Relaxed structures from a DFT study of Te on Se's site in free-standing monolayer InSe

They can include metastable forms and reference structures, such as a clean host or a free molecule. Learned potentials proposed many of the starting structures, and made any amorphous part.

A slab (In72Se71Te, charge +2), relaxed in r2SCAN+rVV10:
144
Lattice="24.0428 0 0 -12.0214 20.8217 0 0 0 21" pbc="T T F"
Se -0.07 2.36 7.615
Se -9.926 19.626 7.583
Se 9.973 19.713 7.634
Se 4.044 2.297 7.655
Se 8.014 2.317 7.71
Se 12.001 2.319 7.71
Se 15.984 2.32 7.689
Se 19.994 2.356 7.726
Se -2.023 5.801 7.719
Se 1.995 5.828 7.699
Se 5.999 5.795 7.735
Se 9.997 5.796 7.722
Se 13.999 5.805 7.707
Se 18.005 5.839 7.677
Se -4.002 9.268 7.72
Se 0.006 9.267 7.726
Se 8 9.265 7.744
Se 12.004 9.271 7.719
Se 16.015 9.288 7.701
Se -5.986 12.724 7.703
Se -1.978 12.725 7.726
Se 2.021 12.73 7.741
Se 10.009 12.731 7.731
Se 14.024 12.739 7.707
Se -7.964 16.175 7.674
Se -3.964 16.185 7.707
Se 0.031 16.196 7.73
Se 4.021 16.205 7.737
Se 7.984 16.185 7.71
Se 12.056 16.18 7.659
Se -5.952 19.648 7.678
Se -1.967 19.662 7.713
Se 2.027 19.674 7.739
Se 6.021 19.693 7.742
Se 4.007 9.256 7.756
Se 6.012 12.728 7.755
In -11.957 20.815 8.697
In 1.994 3.459 8.779
In 10.032 17.375 8.791
In 17.944 3.538 8.943
In -9.963 17.326 8.913
In -7.951 20.799 8.92
In 8.057 -0.001 8.978
In 12.037 0.014 9.003
In 16.024 0.036 9.015
In 20.019 0.052 8.989
In 6.028 3.477 8.981
In 10.013 3.484 8.994
In 13.991 3.493 8.981
In 21.993 3.508 8.984
In 4.008 6.948 9.017
In -0.023 6.966 8.989
In 8.012 6.951 9.014
In 12.001 6.957 8.995
In 15.995 6.978 8.974
In 19.999 6.964 8.99
In -6.015 10.419 8.988
In -2.002 10.421 9.007
In 2.001 10.424 9.02
In 6.008 10.414 9.034
In 10.011 10.41 9.012
In 14.012 10.421 8.988
In -7.989 13.866 8.971
In -3.986 13.877 8.993
In 0.014 13.888 9.013
In 4.009 13.894 9.024
In 8.015 13.872 9.017
In 12.025 13.87 8.982
In -5.964 17.336 8.967
In -1.973 17.352 8.998
In 2.014 17.362 9.018
In 5.999 17.374 9.006
In -11.688 20.656 11.45
In 2.227 3.513 11.566
In 10.067 17.048 11.573
In 17.843 3.6 11.716
In -9.932 17.279 11.701
In -7.904 20.78 11.709
In 12.051 0.014 11.79
In 16.051 0.045 11.806
In 20.006 0.196 11.776
In 6.041 3.472 11.774
In 10.004 3.484 11.782
In 13.962 3.498 11.769
In 21.869 3.526 11.772
In -0.03 6.941 11.77
In 4 6.924 11.811
In 8.005 6.948 11.803
In 11.992 6.96 11.782
In 15.971 7.004 11.762
In 19.984 6.967 11.78
In -6.016 10.417 11.776
In -1.999 10.41 11.794
In 1.997 10.417 11.806
In 6.003 10.405 11.823
In 10.007 10.409 11.801
In 14.005 10.428 11.775
In -7.979 13.855 11.756
In -3.981 13.872 11.78
In 0.018 13.886 11.8
In 4.013 13.903 11.81
In 8.017 13.863 11.81
In 12.033 13.853 11.777
In -5.956 17.329 11.754
In -1.966 17.35 11.785
In 2.03 17.366 11.804
In 6.03 17.396 11.787
In -3.948 20.815 11.764
Se 3.978 2.268 13.018
Se 19.825 2.474 13.032
Se 1.935 5.648 13.031
Se 13.998 5.808 13.047
Se -7.973 16.174 13.031
Se 12.05 16.246 13.027
Se -9.909 19.598 12.993
Se -5.958 19.649 13.034
Se 8.002 2.301 13.059
Se 11.991 2.325 13.069
Se 15.963 2.357 13.067
Se -2.031 5.794 13.065
Se 5.993 5.762 13.077
Se 10 5.789 13.071
Se 17.965 5.855 13.058
Se 0.003 9.226 13.074
Se 3.985 9.225 13.09
Se -4.013 9.262 13.063
Se 8.008 9.256 13.091
Se 12.013 9.271 13.069
Se 16.007 9.297 13.059
Se -5.993 12.724 13.058
Se -1.984 12.719 13.071
Se 2.021 12.728 13.085
Se 6.018 12.739 13.093
Se 10.031 12.74 13.079
Se 14.035 12.753 13.054
Se -3.975 16.188 13.055
Se 0.032 16.201 13.077
Se 4.057 16.227 13.082
Se 8.087 16.268 13.052
Se -1.968 19.665 13.063
Se 2.045 19.685 13.073
Se 6.102 19.715 13.067
Se 10.289 20.421 13.175
Te -0.43 1.871 13.417

A slab (In72Se71Te, charge +2), relaxed in r2SCAN+rVV10:
144
Lattice="24.0428 0 0 -12.0214 20.8217 0 0 0 21" pbc="T T F"
Se -0.008 2.311 7.75
Se 3.993 2.306 7.741
Se 8.025 2.307 7.698
Se 12.02 2.307 7.654
Se 16.021 2.314 7.697
Se 20.049 2.327 7.742
Se -2.009 5.773 7.699
Se 6.019 5.785 7.727
Se 10.022 5.78 7.658
Se 14.021 5.782 7.678
Se 18.035 5.79 7.693
Se -4.006 9.252 7.667
Se -0.007 9.25 7.707
Se 4.008 9.267 7.71
Se 8.015 9.258 7.658
Se 12.019 9.252 7.671
Se 16.031 9.255 7.688
Se -6.01 12.724 7.674
Se -2.003 12.723 7.692
Se 2.004 12.73 7.684
Se 6.003 12.727 7.652
Se 10.016 12.72 7.671
Se 14.028 12.725 7.682
Se -8.013 16.196 7.667
Se -4.009 16.196 7.697
Se 0.003 16.196 7.686
Se 3.997 16.19 7.668
Se 8.009 16.187 7.707
Se 12.031 16.192 7.698
Se -10.025 19.667 7.697
Se -6.016 19.663 7.699
Se -1.999 19.665 7.688
Se 1.996 19.661 7.668
Se 6.008 19.665 7.735
Se 1.99 5.773 7.751
Se 10.035 19.673 7.752
In 10.041 3.476 8.947
In 14.002 3.47 8.948
In 12.016 6.94 8.943
In 16.02 6.94 8.947
In 8.049 6.959 8.947
In -6.002 10.413 8.947
In 6.034 10.43 8.947
In 10.017 10.407 8.943
In 14.019 10.408 8.942
In -8.009 13.886 8.947
In 8.005 13.854 8.947
In 12.018 13.867 8.946
In 0.028 -0.002 9.021
In 12.027 0.008 8.953
In 15.995 0 8.959
In 20.035 0.006 8.978
In -1.997 3.492 9.023
In 1.996 3.459 9.017
In 6.025 3.457 8.958
In 18.016 3.484 8.96
In -0.03 6.946 8.983
In -4.006 6.955 8.962
In 4.008 6.954 8.957
In -2.021 10.411 8.961
In 1.993 10.427 8.958
In -4.012 13.877 8.952
In 0.001 13.885 8.954
In 4.015 13.882 8.953
In -10.001 17.348 8.961
In -6.02 17.344 8.959
In 5.988 17.328 8.958
In 10.023 17.33 8.958
In -1.998 17.352 8.953
In 2.006 17.355 8.955
In -8.019 20.796 8.984
In -4.003 20.81 8.958
In 12.028 0.008 11.739
In 15.991 -0.001 11.747
In 6.049 3.459 11.749
In 10.047 3.477 11.734
In 13.995 3.471 11.734
In 17.991 3.486 11.748
In 12.016 6.942 11.73
In 16.015 6.943 11.737
In -4.02 6.975 11.746
In 4.021 6.973 11.75
In 8.054 6.962 11.734
In -6.006 10.418 11.735
In -2.022 10.416 11.747
In 1.995 10.432 11.748
In 6.038 10.435 11.733
In 10.018 10.406 11.729
In 14.017 10.408 11.732
In 8.003 13.848 11.733
In -8.006 13.88 11.734
In -4.012 13.877 11.74
In 0.002 13.887 11.743
In 4.015 13.882 11.739
In 12.018 13.862 11.735
In -9.991 17.326 11.745
In -6.017 17.339 11.746
In 5.985 17.324 11.747
In 10.014 17.309 11.748
In -1.997 17.351 11.743
In 2.005 17.354 11.741
In -3.997 20.809 11.748
In 20.029 0.004 11.77
In 2.034 3.481 11.806
In 22.006 3.516 11.809
In -0.03 6.953 11.77
In -11.992 20.775 11.808
In -8.012 20.793 11.768
Se 4.057 2.303 13.017
Se 8.048 2.309 13.002
Se 12.02 2.309 13.033
Se 15.998 2.316 13.004
Se 19.984 2.322 13.017
Se 2.019 5.829 13.007
Se 6.032 5.793 12.97
Se 10.027 5.783 13.02
Se 14.015 5.784 13.002
Se 18.021 5.798 13.008
Se -4.02 9.272 13.035
Se -0.006 9.273 13.015
Se 4.021 9.286 12.991
Se 8.02 9.261 13.02
Se 12.018 9.252 13.003
Se 16.026 9.259 12.992
Se -6.012 12.723 13.013
Se -2.004 12.731 13.007
Se 2.006 12.738 13.015
Se 6.006 12.726 13.034
Se 10.015 12.715 13.007
Se 14.029 12.719 12.997
Se -8.003 16.174 13.033
Se -4.003 16.192 13.001
Se 0.003 16.196 13.011
Se 3.992 16.186 13.03
Se 7.999 16.166 12.992
Se 12.031 16.176 13
Se 9.999 19.619 13.004
Se -5.996 19.651 13.021
Se -1.992 19.663 13.01
Se 1.99 19.658 13.031
Se 5.989 19.655 12.984
Se -2.039 5.835 13.062
Se -9.987 19.61 13.061
Te -0.007 2.311 13.348

A slab (In72Se71Te, charge +2, net moment 2 μB), relaxed in r2SCAN+rVV10:
144
Lattice="24.0428 0 0 -12.0214 20.8217 0 0 0 21" pbc="T T F"
Se 3.99 2.315 7.708
Se 8.003 2.3 7.722
Se 12.034 2.3 7.708
Se 16.035 2.311 7.673
Se 20.042 2.334 7.731
Se -2 5.773 7.71
Se 2.002 5.771 7.706
Se 5.996 5.784 7.709
Se 14.04 5.784 7.691
Se 18.032 5.782 7.669
Se -4.015 9.244 7.718
Se 0.012 9.235 7.734
Se 4.011 9.252 7.674
Se 8.01 9.269 7.69
Se 12.027 9.269 7.683
Se 16.024 9.252 7.666
Se -6.021 12.727 7.695
Se 2.017 12.724 7.709
Se 6.008 12.723 7.66
Se 10.018 12.725 7.664
Se 14.029 12.723 7.658
Se -8.004 16.195 7.674
Se -4.011 16.212 7.693
Se 0.004 16.211 7.693
Se 4.002 16.195 7.676
Se 8.001 16.183 7.719
Se 12.035 16.183 7.723
Se -10.01 19.674 7.742
Se -6.017 19.666 7.682
Se -2.004 19.665 7.676
Se 2.006 19.663 7.669
Se 6.002 19.669 7.72
Se 0.005 2.331 7.771
Se 10.02 5.789 7.752
Se -2.003 12.73 7.762
Se 10.027 19.678 7.806
In 0.035 0.023 9.026
In 4.033 0.01 8.992
In 16.003 0.011 8.969
In 20.002 0.027 8.986
In 10.024 3.445 8.952
In -2.008 3.487 9.028
In 2.024 3.486 9.029
In 5.992 3.468 8.969
In 14.046 3.468 8.956
In 18.012 3.487 8.969
In 0.005 6.91 8.993
In 16.047 6.95 8.957
In 20.026 6.915 8.969
In 3.989 6.954 8.971
In 7.989 6.965 8.955
In 12.055 6.965 8.951
In -2.005 10.387 8.964
In 2.029 10.406 8.968
In 5.999 10.425 8.957
In 10.022 10.423 8.953
In 14.038 10.423 8.953
In 18.008 10.41 8.955
In 8.01 13.845 8.957
In 12.028 13.843 8.957
In -4.038 13.907 8.959
In 0.029 13.908 8.961
In 4.032 13.89 8.963
In 16.009 13.887 8.956
In -9.988 17.34 8.968
In 5.986 17.345 8.968
In 10.017 17.315 8.962
In -6.02 17.362 8.969
In -2.003 17.363 8.964
In 2.014 17.364 8.964
In -4.009 20.79 8.969
In 0.005 20.793 8.962
In 10.03 3.446 11.747
In 14.039 3.47 11.743
In 7.994 6.967 11.748
In 12.055 6.967 11.742
In 16.042 6.953 11.743
In 6.003 10.43 11.743
In 10.023 10.423 11.74
In 14.036 10.422 11.739
In 18.003 10.415 11.743
In 8.008 13.839 11.743
In 12.028 13.838 11.743
In 4.032 13.89 11.749
In 16.011 13.88 11.742
In 0.005 20.793 11.749
In 4.04 0.007 11.776
In 15.998 0.011 11.755
In 19.996 0.024 11.778
In 2.061 3.508 11.816
In 6.015 3.47 11.756
In 17.988 3.489 11.754
In 21.995 3.511 11.816
In 0.004 6.917 11.777
In 20.012 6.935 11.754
In 4.002 6.973 11.755
In -2.006 10.392 11.76
In 2.031 10.411 11.757
In -4.038 13.907 11.751
In 0.029 13.909 11.753
In -9.978 17.318 11.755
In 5.984 17.342 11.756
In 10.006 17.293 11.759
In -6.017 17.358 11.756
In -2.002 17.362 11.75
In 2.013 17.364 11.751
In -11.985 20.797 11.819
In -4.004 20.789 11.756
Se 10.025 5.791 12.946
Se 8.026 2.302 12.997
Se 12.034 2.302 12.997
Se 16.012 2.313 13.045
Se 19.977 2.33 13.043
Se 6.009 5.792 13.008
Se 14.035 5.786 13.006
Se 18.018 5.79 13.046
Se -4.029 9.263 13
Se 0.011 9.258 13.005
Se 4.025 9.271 13.046
Se 8.015 9.273 13.008
Se 12.027 9.269 13.01
Se 16.02 9.256 13.031
Se -6.023 12.726 13.01
Se -2.004 12.737 12.954
Se 2.018 12.731 13.008
Se 6.01 12.722 13.046
Se 10.018 12.72 13.034
Se 14.029 12.718 13.039
Se -7.994 16.173 13.045
Se -4.005 16.207 13.024
Se 0.004 16.211 13.022
Se 3.996 16.191 13.041
Se 7.992 16.162 13
Se 12.035 16.168 12.992
Se -9.973 19.618 13.032
Se 9.992 19.626 12.966
Se -1.997 19.662 13.041
Se 2 19.661 13.048
Se 5.984 19.659 13.017
Se 4.056 2.312 13.069
Se -2.031 5.833 13.065
Se 2.031 5.83 13.071
Se -5.998 19.655 13.056
Te 0.004 2.33 13.342

A slab (In72Se71Te), relaxed in r2SCAN+rVV10:
144
Lattice="24.0428 0 0 -12.0214 20.8217 0 0 0 21" pbc="T T F"
Se 3.998 2.314 7.72
Se 8.013 2.312 7.688
Se 12.022 2.311 7.681
Se 16.031 2.311 7.688
Se 20.045 2.315 7.72
Se -2 5.775 7.72
Se 2 5.775 7.72
Se 6.009 5.782 7.689
Se 10.018 5.783 7.678
Se 14.026 5.783 7.679
Se 18.034 5.781 7.69
Se 0.001 9.246 7.702
Se -4.004 9.253 7.688
Se 4.005 9.254 7.688
Se 8.013 9.254 7.679
Se 12.022 9.254 7.675
Se 16.031 9.254 7.679
Se -6.008 12.725 7.681
Se -2.002 12.722 7.688
Se 2.003 12.722 7.689
Se 6.009 12.725 7.682
Se 10.018 12.726 7.679
Se 14.026 12.726 7.679
Se -8.014 16.197 7.688
Se -4.008 16.196 7.688
Se 0.001 16.194 7.686
Se 4.009 16.196 7.689
Se 8.014 16.197 7.688
Se 12.022 16.197 7.689
Se -10.025 19.671 7.72
Se -6.018 19.67 7.7
Se -2.005 19.665 7.688
Se 2.006 19.665 7.688
Se 6.017 19.668 7.702
Se 10.023 19.671 7.719
Se 0 2.314 7.77
In 8.014 0 8.966
In 12.022 0 8.96
In 16.028 0 8.969
In 20.036 -0.001 8.991
In 2.014 3.476 9.02
In 6.016 3.472 8.969
In 10.02 3.47 8.956
In 14.024 3.47 8.956
In 18.027 3.471 8.972
In 22.03 3.476 9.022
In -0.001 6.94 8.993
In 4.012 6.944 8.969
In 8.017 6.942 8.956
In 12.022 6.941 8.951
In 16.027 6.942 8.956
In 20.031 6.944 8.969
In -6.01 10.412 8.956
In -2.004 10.41 8.969
In 2.005 10.411 8.969
In 6.012 10.412 8.957
In 10.019 10.411 8.951
In 14.025 10.411 8.951
In -8.013 13.88 8.956
In -4.007 13.881 8.96
In 0 13.881 8.962
In 4.007 13.881 8.961
In 8.014 13.88 8.956
In 12.022 13.88 8.956
In -10.017 17.346 8.971
In 6.012 17.35 8.968
In 10.018 17.344 8.972
In -6.011 17.352 8.966
In -2.003 17.351 8.962
In 2.004 17.351 8.962
In -8.018 20.819 8.993
In 12.019 20.81 9.022
In 12.022 0 11.745
In 10.027 3.472 11.741
In 14.017 3.472 11.741
In 8.02 6.944 11.741
In 12.022 6.943 11.736
In 16.023 6.945 11.741
In -6.015 10.417 11.741
In 6.017 10.417 11.741
In 10.02 10.41 11.736
In 14.024 10.41 11.736
In -8.011 13.874 11.741
In -4.006 13.881 11.745
In 0 13.882 11.747
In 4.007 13.881 11.746
In 8.013 13.874 11.741
In 12.022 13.874 11.741
In -2.001 17.35 11.746
In 2.003 17.35 11.747
In 4.017 -0.002 11.776
In 8.022 0 11.751
In 16.023 -0.001 11.753
In 2.054 3.499 11.805
In 6.04 3.475 11.752
In 18.001 3.476 11.755
In 21.984 3.502 11.807
In 0.002 6.945 11.777
In 4.025 6.963 11.752
In 20.018 6.964 11.752
In -2.005 10.415 11.753
In 2.007 10.415 11.754
In -6.008 17.346 11.751
In 6.01 17.346 11.753
In 10.01 17.328 11.755
In 14.035 17.328 11.754
In 8.01 20.819 11.775
In 12.023 20.768 11.807
Se 8.036 2.313 13.028
Se 12.022 2.313 13.021
Se 16.007 2.313 13.029
Se 6.023 5.791 13.025
Se 10.023 5.786 13.015
Se 14.021 5.786 13.016
Se 18.02 5.792 13.026
Se -4.017 9.272 13.029
Se 0.001 9.267 13.034
Se 4.019 9.272 13.029
Se 8.019 9.257 13.015
Se 12.022 9.254 13.013
Se 16.025 9.257 13.015
Se -6.01 12.725 13.021
Se -2.003 12.729 13.024
Se 2.004 12.729 13.025
Se 6.011 12.725 13.021
Se 10.018 12.719 13.015
Se 14.026 12.719 13.015
Se -8.003 16.178 13.028
Se -4.002 16.192 13.023
Se 0 16.194 13.023
Se 4.003 16.192 13.024
Se 8.005 16.177 13.029
Se 12.022 16.18 13.026
Se -9.99 19.622 13.049
Se -5.997 19.658 13.033
Se -1.998 19.662 13.024
Se 1.999 19.662 13.024
Se 5.999 19.658 13.033
Se 4.061 2.314 13.05
Se 19.982 2.313 13.052
Se -2.029 5.832 13.052
Se 2.031 5.83 13.051
Se 9.992 19.621 13.051
Te -0.001 2.316 13.325

A slab (In72Se71Te), relaxed in r2SCAN+rVV10:
144
Lattice="24.0428 0 0 -12.0214 20.8217 0 0 0 21" pbc="T T F"
Se 4.003 2.316 7.715
Se 8.018 2.314 7.684
Se 12.026 2.313 7.681
Se 16.033 2.312 7.687
Se 20.048 2.317 7.722
Se -2 5.775 7.721
Se 2.004 5.778 7.715
Se 6.011 5.784 7.686
Se 10.021 5.785 7.678
Se 14.029 5.784 7.681
Se 18.035 5.785 7.687
Se 0.003 9.248 7.699
Se -4.002 9.256 7.685
Se 4.009 9.257 7.684
Se 8.017 9.256 7.678
Se 12.025 9.256 7.676
Se 16.032 9.255 7.68
Se -6.006 12.727 7.681
Se -1.999 12.725 7.688
Se 2.006 12.725 7.688
Se 6.013 12.728 7.681
Se 10.02 12.727 7.68
Se 14.028 12.727 7.68
Se -8.01 16.198 7.685
Se -4.005 16.198 7.688
Se 0.003 16.196 7.688
Se 4.011 16.198 7.691
Se 8.016 16.199 7.687
Se 12.024 16.197 7.686
Se -10.023 19.672 7.721
Se -6.014 19.67 7.699
Se -2.002 19.666 7.688
Se 2.008 19.667 7.691
Se 6.018 19.669 7.7
Se 10.027 19.673 7.721
Se 0.005 2.316 7.771
In 4.009 0.002 8.987
In 8.017 0.003 8.965
In 12.024 0.002 8.962
In 16.031 0.002 8.97
In 20.036 0 8.989
In -2.009 3.476 9.026
In 2.022 3.48 9.018
In 6.021 3.473 8.966
In 10.024 3.472 8.955
In 14.028 3.472 8.958
In 18.029 3.475 8.969
In -4.011 6.947 8.969
In 0.003 6.941 8.988
In 4.015 6.948 8.966
In 8.019 6.943 8.954
In 12.024 6.943 8.953
In 16.03 6.943 8.958
In -6.008 10.413 8.956
In -2.002 10.412 8.966
In 2.008 10.412 8.966
In 6.016 10.415 8.955
In 10.021 10.412 8.953
In 14.028 10.412 8.953
In -8.01 13.882 8.956
In -4.004 13.883 8.961
In 0.003 13.883 8.963
In 4.01 13.882 8.961
In 8.017 13.883 8.957
In 12.024 13.881 8.958
In -10.014 17.344 8.969
In 10.021 17.346 8.968
In -6.009 17.352 8.966
In -2 17.353 8.963
In 2.006 17.353 8.965
In 6.014 17.352 8.969
In -12.019 20.813 9.025
In 12.024 0.002 11.747
In 6.043 3.475 11.75
In 10.03 3.473 11.74
In 14.021 3.472 11.742
In 8.024 6.946 11.739
In 12.024 6.944 11.737
In 16.026 6.945 11.743
In 4.027 6.966 11.75
In -6.013 10.419 11.741
In 6.019 10.419 11.74
In 10.022 10.411 11.737
In 14.026 10.411 11.738
In -8.008 13.875 11.74
In -4.004 13.883 11.746
In 0.003 13.884 11.748
In 4.01 13.882 11.746
In 8.014 13.876 11.742
In 12.024 13.876 11.743
In -1.999 17.352 11.748
In 2.005 17.352 11.749
In 4.015 -0.002 11.772
In 8.022 0.001 11.751
In 16.027 0.001 11.755
In 2.06 3.503 11.803
In 18.005 3.478 11.752
In 21.991 3.501 11.811
In 0.003 6.948 11.772
In 20.018 6.967 11.752
In -2.004 10.417 11.752
In 2.009 10.417 11.751
In -6.006 17.348 11.751
In 6.011 17.349 11.755
In 10.011 17.324 11.751
In 14.039 17.322 11.752
In 8.009 20.818 11.773
In 12.024 20.764 11.809
Se 4.065 2.315 13.047
Se 8.039 2.314 13.026
Se 12.024 2.315 13.022
Se 16.011 2.315 13.031
Se 19.984 2.314 13.05
Se -2.029 5.834 13.048
Se 2.033 5.833 13.048
Se 6.025 5.792 13.02
Se 10.024 5.787 13.015
Se 14.023 5.787 13.016
Se 18.023 5.792 13.028
Se -4.015 9.275 13.03
Se 0.003 9.27 13.031
Se 4.021 9.275 13.026
Se 8.02 9.258 13.015
Se 12.024 9.255 13.015
Se 16.028 9.259 13.016
Se -6.007 12.726 13.021
Se -2.001 12.73 13.024
Se 2.006 12.73 13.024
Se 6.014 12.726 13.021
Se 10.02 12.721 13.016
Se 14.029 12.721 13.016
Se -8 16.177 13.029
Se -4.001 16.194 13.024
Se 0.002 16.196 13.025
Se 4.006 16.193 13.025
Se 8.007 16.179 13.03
Se 12.024 16.183 13.027
Se -9.987 19.618 13.047
Se 9.993 19.62 13.05
Se -5.996 19.659 13.031
Se -1.997 19.664 13.024
Se 2.002 19.664 13.025
Se 6.001 19.659 13.037
Te 0.01 2.318 13.324

A slab (In72Se71Te, charge +1, net moment 1 μB), relaxed in r2SCAN+rVV10:
144
Lattice="24.0428 0 0 -12.0214 20.8217 0 0 0 21" pbc="T T F"
Se 3.996 2.31 7.729
Se 8.019 2.308 7.696
Se 12.022 2.31 7.665
Se 16.024 2.317 7.69
Se 20.048 2.326 7.735
Se -2.003 5.778 7.704
Se 1.996 5.774 7.73
Se 6.013 5.783 7.719
Se 10.024 5.782 7.677
Se 14.025 5.785 7.666
Se 18.033 5.79 7.681
Se -0.001 9.248 7.699
Se -4.005 9.254 7.677
Se 4.006 9.261 7.697
Se 8.017 9.258 7.676
Se 12.023 9.254 7.664
Se 16.029 9.254 7.673
Se -6.01 12.725 7.684
Se -2 12.724 7.691
Se 2.004 12.726 7.678
Se 6.008 12.727 7.664
Se 10.02 12.723 7.667
Se 14.026 12.724 7.673
Se -8.012 16.197 7.68
Se -4.007 16.199 7.693
Se 0 16.195 7.677
Se 4.001 16.191 7.678
Se 8.015 16.189 7.698
Se 12.03 16.191 7.689
Se -10.02 19.668 7.709
Se -6.016 19.667 7.7
Se -2.003 19.665 7.681
Se 1.998 19.663 7.677
Se 6.012 19.667 7.73
Se 10.035 19.671 7.744
Se 0.001 2.314 7.764
In 14.011 3.479 8.949
In 12.029 6.946 8.946
In 16.022 6.943 8.949
In 10.028 10.412 8.946
In 14.023 10.409 8.945
In 18.031 10.407 8.948
In 8.015 13.86 8.95
In 12.019 0.005 8.955
In 16.005 0.006 8.959
In 20.04 0.007 8.981
In -2.001 3.491 9.021
In 2.01 3.472 9.023
In 6.02 3.459 8.967
In 10.032 3.471 8.952
In 18.018 3.487 8.96
In -4.01 6.948 8.961
In -0.012 6.944 8.985
In 4.004 6.952 8.964
In 8.035 6.951 8.952
In -2.01 10.41 8.961
In 1.998 10.421 8.962
In 6.02 10.423 8.95
In -4.007 13.881 8.954
In 0.005 13.886 8.955
In 4.01 13.877 8.954
In 12.022 13.87 8.951
In 16.025 13.881 8.95
In -10.009 17.345 8.967
In -6.014 17.349 8.964
In 6.001 17.331 8.96
In 10.027 17.33 8.963
In -1.997 17.354 8.957
In 2 17.351 8.955
In -11.999 20.817 9.024
In -8.014 20.81 8.99
In -4.002 20.812 8.964
In 12.02 0.004 11.74
In 16.001 0.005 11.746
In 10.039 3.472 11.737
In 14.005 3.48 11.734
In 17.994 3.489 11.746
In 12.029 6.948 11.731
In 16.018 6.946 11.735
In -4.024 6.967 11.745
In 8.039 6.954 11.739
In -2.011 10.414 11.747
In 1.999 10.426 11.748
In 6.025 10.428 11.736
In 10.029 10.412 11.732
In 14.022 10.408 11.731
In 18.026 10.412 11.734
In -4.007 13.881 11.741
In 0.005 13.888 11.741
In 4.009 13.877 11.739
In 8.013 13.854 11.735
In 12.022 13.865 11.737
In 16.028 13.875 11.736
In 1.999 17.35 11.74
In 5.998 17.327 11.747
In 10.016 17.309 11.749
In -1.996 17.353 11.743
In 20.036 0.005 11.77
In 2.048 3.494 11.809
In 6.043 3.461 11.754
In 22.002 3.515 11.807
In -0.013 6.951 11.77
In 4.017 6.971 11.752
In -9.999 17.324 11.751
In -6.011 17.345 11.75
In -8.008 20.807 11.774
In -3.997 20.811 11.751
In 12.044 20.771 11.81
Se 4.059 2.308 13.04
Se 8.045 2.309 13.015
Se 12.024 2.311 13.025
Se 16.002 2.318 13.011
Se 19.983 2.323 13.024
Se 2.024 5.831 13.035
Se 6.026 5.792 12.99
Se 10.03 5.785 13.009
Se 14.021 5.787 13.015
Se 18.02 5.798 13.017
Se -4.019 9.273 13.024
Se -0.002 9.271 13.024
Se 4.018 9.282 13.01
Se 8.022 9.263 13.009
Se 12.024 9.254 13.013
Se 16.024 9.257 13.007
Se -6.011 12.723 13.006
Se -2.001 12.73 13.009
Se 2.005 12.734 13.022
Se 6.009 12.727 13.026
Se 10.019 12.717 13.017
Se 14.027 12.717 13.01
Se -8.001 16.173 13.029
Se -4 16.193 13.01
Se 0.002 16.195 13.021
Se 3.996 16.187 13.021
Se 8.003 16.168 13.006
Se 12.029 16.175 13.017
Se 9.998 19.617 13.019
Se -5.995 19.655 13.031
Se -1.994 19.661 13.023
Se 1.993 19.66 13.021
Se 5.994 19.656 12.989
Se -2.034 5.837 13.056
Se -9.985 19.612 13.059
Te -0.002 2.315 13.336
